Relaxed structures from a DFT study of S at the coincidence interface of Rh(111) with Ta-terminated WC-type TaN(0001)

They can include metastable forms and reference structures, such as a clean host or a free molecule. Learned potentials proposed many of the starting structures, and made any amorphous part.

A periodic cell (N39Rh95STa52), relaxed in r2SCAN with the first 42 atoms held:
187
Lattice="10.7495 0 0 -5.3747 9.3093 0 -5.3747 3.1031 24.1894" pbc="T T T"
Rh 2.995 0.157 0.047
Rh 0.379 0.377 0.047
Rh -3.879 7.311 0.047
N 0.799 2.875 20.367
N 3.673 3.554 20.371
N -4.192 4.278 20.402
N -1.276 5.026 20.371
N 1.623 5.718 20.35
N -6.252 6.426 20.367
N -3.349 7.147 20.393
N -0.427 7.853 20.367
N 2.473 8.575 20.371
N -5.403 9.31 20.393
N -2.502 10.007 20.393
N 0.404 10.711 20.402
N -7.465 11.475 20.402
Ta 0.372 4.586 21.834
Ta 3.23 5.201 21.834
Ta 1.268 7.368 21.834
Ta -3.751 8.821 21.839
Ta 5.277 3.033 21.867
Ta -2.529 3.896 21.867
Ta -4.65 5.93 21.858
Ta -1.665 6.715 21.858
Ta -6.618 8.068 21.858
Ta -0.798 9.489 21.858
Ta -8.628 10.225 21.867
Ta -5.806 11.045 21.858
Ta -2.97 11.681 21.858
Rh 0.361 3.271 24.041
Rh 3.103 3.512 24.026
Rh -1.027 5.54 24.026
Rh 1.623 5.718 23.971
Rh -6.376 5.848 24.041
Rh 0.135 8.035 24.041
Rh -7.955 8.103 24.026
Rh -5.049 8.054 24.039
Rh -2.438 8.081 24.039
Rh -3.767 10.329 24.039
Rh -3.614 5.725 24.094
Rh -6.501 10.251 24.094
Rh -1.139 10.488 24.094
Rh 5.708 1.834 2.13
Rh 8.377 1.895 2.129
Rh 4.329 4.137 2.134
Rh -1.073 4.209 2.134
Rh 1.659 4.18 2.122
Rh 6.989 4.169 2.134
Rh 0.295 6.502 2.122
Rh 2.984 6.517 2.122
Rh 1.689 8.856 2.126
Rh 3.026 1.812 2.166
Rh 0.315 1.913 2.175
Rh -2.442 6.502 2.172
Rh 5.623 6.486 2.182
Rh -3.73 8.838 2.246
Rh -0.997 8.804 2.174
Rh 4.354 8.889 2.169
Rh -1.018 1.104 4.348
Rh 4.357 1.081 4.337
Rh 7.051 1.087 4.313
Rh -2.369 3.433 4.321
Rh 0.321 3.444 4.338
Rh 2.992 3.416 4.34
Rh 5.677 3.409 4.325
Rh -3.735 5.737 4.35
Rh 1.657 5.744 4.321
Rh 4.321 5.73 4.341
Rh -1.023 5.752 4.34
Rh 0.335 8.06 4.328
Rh 3.008 8.061 4.33
Rh 1.664 1.095 4.378
Rh -5.071 8.061 4.378
Rh -2.364 8.062 4.373
Rh -1.009 2.649 6.51
Rh 1.653 2.659 6.544
Rh 4.335 2.669 6.513
Rh 7.049 2.656 6.481
Rh -2.333 4.982 6.515
Rh 5.703 4.971 6.522
Rh -3.692 7.296 6.541
Rh -0.989 7.32 6.533
Rh 1.67 7.304 6.537
Rh 4.349 7.276 6.542
Rh -5.055 9.621 6.536
Rh -2.36 9.64 6.537
Rh 0.328 9.646 6.493
Rh 3.021 9.618 6.487
Rh 0.34 4.989 6.563
Rh 3 4.979 6.557
Rh 8.408 1.832 8.646
Rh 0.314 1.818 8.746
Rh 2.991 1.888 8.722
Rh 5.671 1.938 8.651
Rh -3.63 4.224 8.672
Rh -0.976 4.174 8.709
Rh 4.37 4.25 8.725
Rh -4.992 6.526 8.739
Rh -2.311 6.561 8.704
Rh -6.374 8.807 8.707
Rh -3.69 8.855 8.719
Rh -1.005 8.923 8.705
Rh 1.675 8.915 8.653
Rh 1.679 4.193 8.77
Rh 0.344 6.569 8.779
Rh 3.003 6.553 8.759
Rh -2.273 3.303 10.825
Rh 1.562 10.524 10.795
Rh 5.795 3.598 10.872
Rh 0.434 3.289 11.043
Rh -3.526 5.742 10.968
Rh -4.923 8.045 11.001
Rh -2.229 8.149 11.016
Rh -6.532 10.208 10.974
Rh -3.703 10.366 10.994
Rh -1.021 10.614 10.972
Rh 3.148 3.555 11.076
Rh -0.917 5.555 11.07
Rh 1.704 5.638 11.123
Rh 4.344 5.966 11.055
S 0.047 7.693 11.115
Rh 2.572 8.127 11.064
Ta -0.458 1.717 13.197
Ta 2.383 2.358 13.215
Ta 5.256 3.007 13.206
Ta -2.565 3.868 13.198
Ta -4.668 5.902 13.198
Ta -1.751 6.673 13.244
Ta 4.093 8.05 13.167
Ta -3.789 8.811 13.205
Ta -0.862 9.473 13.203
Ta 2.078 10.19 13.191
Ta 0.351 4.554 13.264
Ta 3.225 5.183 13.251
Ta 1.213 7.343 13.259
N -2.114 2.137 14.656
N 0.78 2.86 14.704
N 3.66 3.538 14.705
N -4.215 4.263 14.672
N -1.305 5 14.708
N 1.606 5.705 14.723
N 4.483 6.418 14.691
N -3.381 7.129 14.672
N -0.465 7.837 14.701
N 2.446 8.551 14.681
N -5.423 9.297 14.653
N -2.517 9.998 14.668
N 0.372 10.69 14.667
Ta 2.436 2.361 16.099
Ta 5.327 3.07 16.093
Ta -2.537 3.796 16.091
Ta 0.361 4.516 16.113
Ta 3.26 5.225 16.109
Ta -4.607 5.941 16.092
Ta -1.71 6.66 16.105
Ta 1.196 7.377 16.108
Ta -6.659 8.098 16.082
Ta -3.769 8.811 16.086
Ta -0.867 9.519 16.093
Ta 2.026 10.242 16.085
Ta -5.835 10.964 16.089
N 0.784 2.844 17.535
N 3.682 3.551 17.536
N -4.183 4.273 17.534
N -1.296 4.994 17.537
N 1.612 5.712 17.537
N -6.244 6.429 17.53
N -3.358 7.142 17.533
N -0.457 7.858 17.535
N 2.447 8.581 17.529
N -5.416 9.295 17.526
N -2.52 10.001 17.532
N 0.378 10.717 17.533
N -7.485 11.443 17.531
Ta 5.338 3.078 18.978
Ta -2.526 3.808 18.978
Ta 0.372 4.524 18.966
Ta 3.269 5.231 18.964
Ta -4.594 5.949 18.972
Ta -1.697 6.67 18.973
Ta 1.21 7.386 18.964
Ta -6.648 8.106 18.967
Ta -3.758 8.817 18.971
Ta -0.856 9.527 18.973
Ta -8.71 10.252 18.976
Ta -5.824 10.974 18.971
Ta -2.929 11.675 18.972

A periodic cell (N39Rh95STa52), relaxed in r2SCAN with the first 42 atoms held:
187
Lattice="10.7495 0 0 -5.3747 9.3093 0 -5.3747 3.1031 24.1894" pbc="T T T"
Rh 2.995 0.157 0.047
Rh 0.379 0.377 0.047
Rh -3.879 7.311 0.047
N 0.799 2.875 20.367
N 3.673 3.554 20.371
N -4.192 4.278 20.402
N -1.276 5.026 20.371
N 1.623 5.718 20.35
N -6.252 6.426 20.367
N -3.349 7.147 20.393
N -0.427 7.853 20.367
N 2.473 8.575 20.371
N -5.403 9.31 20.393
N -2.502 10.007 20.393
N 0.404 10.711 20.402
N -7.465 11.475 20.402
Ta 0.372 4.586 21.834
Ta 3.23 5.201 21.834
Ta 1.268 7.368 21.834
Ta -3.751 8.821 21.839
Ta 5.277 3.033 21.867
Ta -2.529 3.896 21.867
Ta -4.65 5.93 21.858
Ta -1.665 6.715 21.858
Ta -6.618 8.068 21.858
Ta -0.798 9.489 21.858
Ta -8.628 10.225 21.867
Ta -5.806 11.045 21.858
Ta -2.97 11.681 21.858
Rh 0.361 3.271 24.041
Rh 3.103 3.512 24.026
Rh -1.027 5.54 24.026
Rh 1.623 5.718 23.971
Rh -6.376 5.848 24.041
Rh 0.135 8.035 24.041
Rh -7.955 8.103 24.026
Rh -5.049 8.054 24.039
Rh -2.438 8.081 24.039
Rh -3.767 10.329 24.039
Rh -3.614 5.725 24.094
Rh -6.501 10.251 24.094
Rh -1.139 10.488 24.094
Rh 5.696 1.821 2.131
Rh 8.359 1.879 2.132
Rh 4.317 4.128 2.133
Rh -1.095 4.194 2.139
Rh 1.645 4.169 2.114
Rh 6.972 4.157 2.136
Rh 0.283 6.485 2.116
Rh 2.974 6.507 2.12
Rh 1.678 8.843 2.131
Rh 3.014 1.799 2.167
Rh 0.3 1.899 2.174
Rh -2.457 6.489 2.17
Rh 5.611 6.476 2.179
Rh -3.743 8.825 2.244
Rh -1.008 8.79 2.175
Rh 4.342 8.877 2.169
Rh -1.041 1.089 4.344
Rh 4.34 1.053 4.331
Rh 7.028 1.063 4.321
Rh -2.389 3.416 4.32
Rh 0.306 3.422 4.331
Rh 2.971 3.397 4.326
Rh 5.657 3.387 4.327
Rh -3.754 5.721 4.349
Rh -1.041 5.731 4.337
Rh 1.645 5.722 4.32
Rh 4.306 5.712 4.341
Rh 0.314 8.027 4.32
Rh 2.987 8.046 4.336
Rh 1.643 1.082 4.374
Rh -5.092 8.049 4.376
Rh -2.383 8.044 4.375
Rh -1.044 2.631 6.506
Rh 1.62 2.643 6.535
Rh 7.044 2.638 6.499
Rh 4.319 2.655 6.519
Rh -2.361 4.96 6.514
Rh 0.315 4.957 6.55
Rh 5.691 4.955 6.534
Rh -3.718 7.276 6.542
Rh -1.02 7.275 6.528
Rh 1.645 7.266 6.535
Rh 4.328 7.251 6.545
Rh -5.079 9.6 6.539
Rh -2.404 9.607 6.526
Rh 0.319 9.595 6.503
Rh 2.998 9.589 6.513
Rh 2.983 4.95 6.552
S 5.296 1.666 8.365
Rh 8.389 1.808 8.645
Rh 0.273 1.811 8.733
Rh 2.923 1.873 8.737
Rh -3.662 4.212 8.683
Rh -1.008 4.158 8.705
Rh -5.013 6.509 8.748
Rh -2.346 6.531 8.714
Rh -3.733 8.831 8.728
Rh 1.665 8.779 8.705
Rh 4.347 8.789 8.723
Rh -1.062 8.868 8.746
Rh 1.654 4.176 8.771
Rh 4.358 4.24 8.756
Rh 0.297 6.511 8.766
Rh 2.995 6.505 8.769
Rh 1.477 10.482 10.715
Rh -2.352 3.31 10.814
Rh 5.762 3.554 10.903
Rh 0.372 3.335 11.016
Rh -0.972 5.61 11.023
Rh -3.578 5.74 10.976
Rh 4.344 5.873 11.043
Rh -5.043 8.048 11.015
Rh -2.38 8.119 11.025
Rh 0.206 8.089 11.028
Rh 2.815 8.105 11.042
Rh -6.526 10.291 10.957
Rh -3.779 10.376 11.025
Rh -1.083 10.543 11.045
Rh 3.093 3.545 11.053
Rh 1.641 5.745 11.119
Ta 2.099 10.219 13.135
Ta -0.446 1.732 13.204
Ta 2.394 2.37 13.215
Ta 5.264 3.028 13.221
Ta -2.544 3.879 13.193
Ta 0.361 4.584 13.242
Ta -4.655 5.924 13.205
Ta -1.687 6.704 13.209
Ta 1.261 7.372 13.244
Ta 4.127 8.068 13.211
Ta -3.768 8.815 13.211
Ta -0.838 9.49 13.228
Ta 3.226 5.199 13.251
N -2.103 2.151 14.651
N 0.79 2.872 14.7
N 3.666 3.554 14.709
N -4.202 4.276 14.667
N -1.286 5.019 14.696
N 1.615 5.717 14.723
N 4.491 6.427 14.703
N -3.36 7.143 14.669
N -0.439 7.848 14.703
N 2.462 8.578 14.686
N -5.412 9.309 14.669
N -2.518 10.007 14.675
N 0.384 10.703 14.666
Ta 2.443 2.369 16.1
Ta 5.336 3.08 16.096
Ta -2.527 3.808 16.086
Ta 0.371 4.527 16.107
Ta 3.268 5.234 16.111
Ta -4.595 5.951 16.094
Ta -1.698 6.67 16.096
Ta 1.208 7.388 16.106
Ta -6.65 8.109 16.094
Ta -3.76 8.819 16.09
Ta -0.858 9.527 16.099
Ta 2.036 10.254 16.076
Ta -5.827 10.976 16.09
N 0.79 2.852 17.534
N 3.688 3.557 17.537
N -4.175 4.28 17.534
N -1.288 5.002 17.533
N 1.617 5.717 17.536
N -6.236 6.434 17.535
N -3.35 7.148 17.532
N -0.45 7.864 17.535
N 2.453 8.591 17.531
N -5.409 9.304 17.532
N -2.514 10.008 17.534
N 0.386 10.725 17.533
N -7.48 11.451 17.529
Ta 5.341 3.082 18.979
Ta -2.522 3.812 18.976
Ta 0.375 4.528 18.964
Ta 3.272 5.234 18.965
Ta -4.59 5.952 18.973
Ta -1.693 6.673 18.971
Ta 1.213 7.39 18.964
Ta -6.644 8.11 18.97
Ta -3.755 8.82 18.972
Ta -0.853 9.53 18.974
Ta -8.707 10.256 18.974
Ta -5.821 10.978 18.971
Ta -2.926 11.679 18.972

A periodic cell (N39Rh96STa52), relaxed in r2SCAN with the first 42 atoms held:
188
Lattice="10.7495 0 0 -5.3747 9.3093 0 -5.3747 3.1031 24.1894" pbc="T T T"
Rh 2.995 0.157 0.047
Rh 0.379 0.377 0.047
Rh -3.879 7.311 0.047
N 0.799 2.875 20.367
N 3.673 3.554 20.371
N -4.192 4.278 20.402
N -1.276 5.026 20.371
N 1.623 5.718 20.35
N -6.252 6.426 20.367
N -3.349 7.147 20.393
N -0.427 7.853 20.367
N 2.473 8.575 20.371
N -5.403 9.31 20.393
N -2.502 10.007 20.393
N 0.404 10.711 20.402
N -7.465 11.475 20.402
Ta 0.372 4.586 21.834
Ta 3.23 5.201 21.834
Ta 1.268 7.368 21.834
Ta -3.751 8.821 21.839
Ta 5.277 3.033 21.867
Ta -2.529 3.896 21.867
Ta -4.65 5.93 21.858
Ta -1.665 6.715 21.858
Ta -6.618 8.068 21.858
Ta -0.798 9.489 21.858
Ta -8.628 10.225 21.867
Ta -5.806 11.045 21.858
Ta -2.97 11.681 21.858
Rh 0.361 3.271 24.041
Rh 3.103 3.512 24.026
Rh -1.027 5.54 24.026
Rh 1.623 5.718 23.971
Rh -6.376 5.848 24.041
Rh 0.135 8.035 24.041
Rh -7.955 8.103 24.026
Rh -5.049 8.054 24.039
Rh -2.438 8.081 24.039
Rh -3.767 10.329 24.039
Rh -3.614 5.725 24.094
Rh -6.501 10.251 24.094
Rh -1.139 10.488 24.094
Rh 5.674 1.81 2.104
Rh 8.337 1.876 2.105
Rh 4.292 4.117 2.111
Rh 6.951 4.149 2.108
Rh -1.111 4.19 2.115
Rh 1.623 4.163 2.109
Rh 0.264 6.481 2.106
Rh 2.948 6.505 2.107
Rh 1.654 8.838 2.105
Rh 2.993 1.793 2.154
Rh 0.276 1.899 2.163
Rh -2.474 6.481 2.152
Rh 5.585 6.471 2.157
Rh -3.761 8.821 2.229
Rh -1.024 8.781 2.158
Rh 4.318 8.877 2.151
Rh 4.308 1.05 4.311
Rh -1.084 1.087 4.314
Rh 1.605 1.08 4.347
Rh 6.989 1.053 4.29
Rh -2.427 3.396 4.29
Rh 0.265 3.416 4.321
Rh 2.936 3.39 4.313
Rh 5.618 3.37 4.282
Rh -3.79 5.705 4.301
Rh -1.073 5.72 4.306
Rh 1.602 5.713 4.304
Rh 4.259 5.703 4.298
Rh -5.133 8.045 4.333
Rh -2.41 8.039 4.337
Rh 0.29 8.024 4.304
Rh 2.943 8.04 4.303
Rh 6.966 2.599 6.442
Rh -2.425 4.918 6.444
Rh 5.634 4.907 6.432
Rh -3.77 7.258 6.448
Rh -1.098 2.609 6.485
Rh 1.579 2.63 6.518
Rh 4.264 2.622 6.471
Rh 0.258 4.945 6.533
Rh 2.924 4.947 6.522
Rh -1.055 7.29 6.48
Rh 1.596 7.259 6.526
Rh 4.253 7.271 6.463
Rh -5.156 9.596 6.477
Rh -2.41 9.607 6.477
Rh 0.259 9.595 6.48
Rh 2.922 9.581 6.473
Rh 5.469 6.386 8.537
Rh 8.278 1.79 8.638
Rh 5.579 1.862 8.626
Rh 7.007 4.121 8.609
Rh -2.255 6.39 8.572
Rh -3.788 8.981 8.582
Rh 0.204 1.827 8.711
Rh 2.918 1.879 8.696
Rh -1.063 4.099 8.712
Rh 4.253 4.151 8.678
Rh 1.552 8.812 8.706
Rh 4.231 8.815 8.672
Rh -1.087 8.87 8.696
Rh 1.592 4.164 8.757
Rh 0.286 6.494 8.77
Rh 2.9 6.504 8.769
S -3.792 7.216 9.787
Rh -2.419 3.278 10.833
Rh 5.657 3.447 10.764
Rh 1.46 10.393 10.832
Rh -6.575 10.347 10.928
Rh 0.305 3.345 11.013
Rh 3.034 3.541 11.04
Rh 0.168 8.031 11.037
Rh -3.799 10.452 11.028
Rh -1.148 10.508 10.976
Rh -3.611 5.529 11.118
Rh -0.988 5.575 11.056
Rh 1.624 5.75 11.135
Rh 4.337 5.853 11.075
Rh 2.804 8.109 11.074
Rh -5.188 8.213 11.124
Rh -2.386 8.133 11.169
Ta -0.419 1.706 13.216
Ta 2.435 2.369 13.225
Ta 5.331 3.05 13.193
Ta -2.483 3.874 13.241
Ta -0.75 9.524 13.233
Ta 2.14 10.233 13.207
Ta 0.389 4.574 13.259
Ta 3.237 5.192 13.262
Ta -4.642 5.946 13.278
Ta -1.628 6.708 13.251
Ta 1.278 7.375 13.264
Ta 4.113 8.043 13.281
Ta -3.755 8.851 13.272
N -2.068 2.158 14.689
N 0.816 2.869 14.709
N 3.696 3.554 14.708
N -4.167 4.286 14.69
N -1.253 5.023 14.724
N 1.635 5.717 14.739
N 4.5 6.421 14.744
N -3.335 7.155 14.701
N -0.413 7.86 14.72
N 2.479 8.579 14.726
N -5.393 9.305 14.706
N -2.485 10.012 14.689
N 0.421 10.722 14.687
Ta 2.466 2.372 16.108
Ta 5.358 3.086 16.101
Ta -2.504 3.814 16.111
Ta 0.392 4.527 16.12
Ta 3.285 5.233 16.125
Ta -4.575 5.954 16.124
Ta -1.679 6.677 16.117
Ta 1.224 7.392 16.124
Ta -6.634 8.111 16.128
Ta -3.739 8.823 16.117
Ta -0.837 9.536 16.11
Ta 2.057 10.26 16.106
Ta -5.805 10.978 16.108
N 0.805 2.853 17.543
N 3.703 3.558 17.544
N -4.163 4.281 17.548
N -1.273 5.005 17.547
N 1.63 5.718 17.547
N -3.335 7.15 17.55
N -0.437 7.869 17.546
N 2.463 8.593 17.549
N -5.395 9.307 17.549
N -2.497 10.012 17.545
N 0.398 10.73 17.544
N -7.464 11.454 17.546
N -6.226 6.434 17.552
Ta 5.348 3.083 18.984
Ta -2.514 3.814 18.986
Ta 0.383 4.529 18.971
Ta 3.279 5.234 18.972
Ta -4.583 5.953 18.984
Ta -1.686 6.675 18.98
Ta 1.219 7.391 18.972
Ta -6.638 8.111 18.982
Ta -3.747 8.822 18.982
Ta -0.846 9.533 18.98
Ta -8.7 10.259 18.985
Ta -5.813 10.979 18.98
Ta -2.918 11.68 18.977

A periodic cell (N39Rh95STa52), relaxed in r2SCAN with the first 42 atoms held:
187
Lattice="10.7495 0 0 -5.3747 9.3093 0 -5.3747 3.1031 24.1894" pbc="T T T"
Rh 2.995 0.157 0.047
Rh 0.379 0.377 0.047
Rh -3.879 7.311 0.047
N 0.799 2.875 20.367
N 3.673 3.554 20.371
N -4.192 4.278 20.402
N -1.276 5.026 20.371
N 1.623 5.718 20.35
N -6.252 6.426 20.367
N -3.349 7.147 20.393
N -0.427 7.853 20.367
N 2.473 8.575 20.371
N -5.403 9.31 20.393
N -2.502 10.007 20.393
N 0.404 10.711 20.402
N -7.465 11.475 20.402
Ta 0.372 4.586 21.834
Ta 3.23 5.201 21.834
Ta 1.268 7.368 21.834
Ta -3.751 8.821 21.839
Ta 5.277 3.033 21.867
Ta -2.529 3.896 21.867
Ta -4.65 5.93 21.858
Ta -1.665 6.715 21.858
Ta -6.618 8.068 21.858
Ta -0.798 9.489 21.858
Ta -8.628 10.225 21.867
Ta -5.806 11.045 21.858
Ta -2.97 11.681 21.858
Rh 0.361 3.271 24.041
Rh 3.103 3.512 24.026
Rh -1.027 5.54 24.026
Rh 1.623 5.718 23.971
Rh -6.376 5.848 24.041
Rh 0.135 8.035 24.041
Rh -7.955 8.103 24.026
Rh -5.049 8.054 24.039
Rh -2.438 8.081 24.039
Rh -3.767 10.329 24.039
Rh -3.614 5.725 24.094
Rh -6.501 10.251 24.094
Rh -1.139 10.488 24.094
Rh 5.71 1.808 2.134
Rh 8.376 1.868 2.132
Rh 4.335 4.112 2.133
Rh 6.992 4.144 2.136
Rh -1.071 4.186 2.14
Rh 1.666 4.159 2.127
Rh 0.295 6.48 2.128
Rh 2.989 6.494 2.123
Rh 1.689 8.831 2.131
Rh 3.031 1.789 2.169
Rh 0.318 1.889 2.178
Rh -2.44 6.478 2.171
Rh 5.628 6.46 2.18
Rh -3.726 8.815 2.244
Rh -0.997 8.781 2.178
Rh 4.356 8.864 2.17
Rh 7.051 1.047 4.32
Rh -1.015 1.068 4.341
Rh -2.365 3.396 4.326
Rh 0.334 3.405 4.331
Rh 3.01 3.377 4.345
Rh 5.688 3.369 4.332
Rh -1.022 5.715 4.345
Rh 1.661 5.705 4.325
Rh 4.329 5.692 4.338
Rh 0.332 8.024 4.34
Rh 3.007 8.023 4.331
Rh 4.364 1.041 4.353
Rh 1.671 1.063 4.378
Rh -3.728 5.703 4.352
Rh -5.067 8.027 4.375
Rh -2.361 8.027 4.378
Rh -0.993 2.605 6.496
Rh 1.678 2.616 6.545
Rh 4.37 2.61 6.548
Rh 7.061 2.598 6.492
Rh -2.333 4.931 6.525
Rh 5.711 4.919 6.524
Rh -3.69 7.248 6.537
Rh 1.67 7.237 6.543
Rh 4.352 7.221 6.538
Rh -5.048 9.573 6.533
Rh -2.351 9.599 6.544
Rh 0.335 9.595 6.525
Rh 3.017 9.552 6.484
Rh 0.343 4.928 6.553
Rh 3.013 4.923 6.554
Rh -0.992 7.266 6.553
Rh -2.287 1.779 8.609
Rh 0.36 1.781 8.724
Rh 3.028 1.836 8.739
Rh -0.98 4.105 8.721
Rh -3.64 4.16 8.689
Rh 4.383 4.184 8.73
Rh -4.993 6.463 8.737
Rh -2.321 6.498 8.717
Rh 4.389 8.734 8.688
Rh -3.691 8.799 8.712
Rh 1.625 8.771 8.695
Rh 5.726 1.854 8.781
Rh 1.691 4.144 8.774
Rh 0.319 6.457 8.772
Rh 3.011 6.477 8.76
Rh -1.033 8.852 8.759
S 1.969 10.286 10.475
Rh -2.344 3.181 10.886
Rh 5.756 3.574 10.891
Rh -6.37 10.222 10.928
Rh 0.427 3.269 11.048
Rh -0.979 5.488 11.046
Rh -3.542 5.694 10.974
Rh 4.342 5.874 11.042
Rh -4.989 8.001 11.008
Rh -2.38 8.095 11.001
Rh -3.67 10.353 11.002
Rh -0.967 10.52 11.03
Rh 3.126 3.521 11.058
Rh 1.639 5.707 11.126
Rh 0.121 7.912 11.069
Rh 2.773 8.098 11.054
Ta 2.023 10.275 13.038
Ta -0.475 1.752 13.211
Ta 2.36 2.377 13.217
Ta 5.219 3.053 13.224
Ta -2.547 3.914 13.211
Ta -4.661 5.93 13.199
Ta -1.681 6.721 13.204
Ta 4.116 8.081 13.203
Ta -3.778 8.825 13.208
Ta -0.865 9.483 13.241
Ta 0.352 4.588 13.25
Ta 3.218 5.204 13.253
Ta 1.265 7.379 13.251
N -2.137 2.159 14.626
N 0.771 2.877 14.706
N 3.645 3.562 14.714
N -4.218 4.289 14.671
N -1.298 5.028 14.702
N 1.605 5.727 14.728
N 4.481 6.44 14.694
N -3.368 7.153 14.66
N -0.447 7.856 14.708
N 2.45 8.609 14.657
N -5.428 9.322 14.662
N -2.533 10.014 14.679
N 0.363 10.717 14.655
Ta 2.429 2.375 16.103
Ta 5.323 3.09 16.095
Ta -2.543 3.817 16.088
Ta 0.36 4.535 16.111
Ta 3.258 5.244 16.111
Ta -4.605 5.962 16.091
Ta -1.707 6.677 16.096
Ta 1.199 7.4 16.105
Ta -6.661 8.122 16.085
Ta -3.772 8.827 16.087
Ta -0.869 9.536 16.099
Ta 2.022 10.265 16.056
Ta -5.842 10.982 16.087
N 0.78 2.856 17.535
N 3.679 3.563 17.538
N -4.184 4.286 17.533
N -1.296 5.008 17.534
N 1.61 5.724 17.537
N -6.243 6.442 17.531
N -3.357 7.154 17.53
N -0.456 7.869 17.535
N 2.445 8.601 17.522
N -5.418 9.309 17.528
N -2.523 10.013 17.534
N 0.381 10.73 17.528
N -7.491 11.454 17.523
Ta 5.337 3.085 18.978
Ta -2.526 3.815 18.975
Ta 0.371 4.531 18.965
Ta 3.269 5.238 18.965
Ta -4.594 5.956 18.972
Ta -1.697 6.676 18.971
Ta 1.21 7.394 18.962
Ta -6.649 8.113 18.967
Ta -3.759 8.823 18.971
Ta -0.856 9.533 18.973
Ta -8.711 10.259 18.969
Ta -5.826 10.98 18.97
Ta -2.93 11.681 18.973
